Trigonal BaSrScBiO6 from first principles

This crystal was built from Ba2ScBiO6 (R-3; itself a constructed crystal) by replacing 50% of the Ba by Sr in an ordered pattern.

How was it computed?
Structure relaxed by PBEsol in the program VASP. Also run on that structure: the hybrid HSE06 (VASP). Relaxed separately: the machine-learned potential MACE-MPA-0.

Computing times, on virtual CPUs of a shared Intel Xeon server
Method | k-points | One run
PBEsol (VASP) | 6×6×6 | not given
r2SCAN (GPAW) | 6×6×6 | 7.8 min on 8 CPUs
CAM-B3LYP (VASP) | 3×3×3 | not given
HSE06 (VASP) | 3×3×3 | not given
MACE-MPA-0 | n/a | under 1 s on 1 CPU
One run is the wall time to compute the 10-atom cell from scratch, at fixed geometry with those k-points, plus any analysis of its bands, orbitals and charges, which differs between methods.

Spin-orbit coupling is left out of the properties listed below, though the crystal holds Bi.

What does the calculation predict?
Property | Method and value
Band gap (eV) | PBEsol gives 1.99, HSE06 gives 3.54
Formation energy (eV/atom) | PBEsol gives −2.542, MACE-MPA-0 gives −2.561
Volume per atom (Å³) | PBEsol gives 14.19, MACE-MPA-0 gives 14.84
Harmonic-mean electron mass (m_e) | PBEsol gives 0.602

In PBEsol the gap is direct; the valence edge is mainly O p; the conduction edge is mainly O p, Bi s and Sc d. CAM-B3LYP typically makes a semiconductor's gap 2.5 eV too wide. The hybrid CAM-B3LYP in the program VASP disagrees on the band gap, giving 6.59 eV.

What is known of its stability?
At 0 K, PBEsol finds it unstable, with imaginary vibration at the zone centre (down to 58i cm⁻¹).

Where are the atoms?
The crystal is trigonal (R3). Its primitive cell in fractional coordinates:
a, b, c = 5.837, 5.837, 5.837 Å; α, β, γ = 60.41°, 60.41°, 60.41°
O 0.2497 0.6855 0.8135
O 0.7507 0.295 0.2071
O 0.8135 0.2497 0.6855
O 0.2071 0.7507 0.295
O 0.6855 0.8135 0.2497
O 0.295 0.2071 0.7507
Sc 0.4999 0.4999 0.4999
Sr 0.2491 0.2491 0.2491
Ba 0.7499 0.7499 0.7499
Bi 0.9996 0.9996 0.9996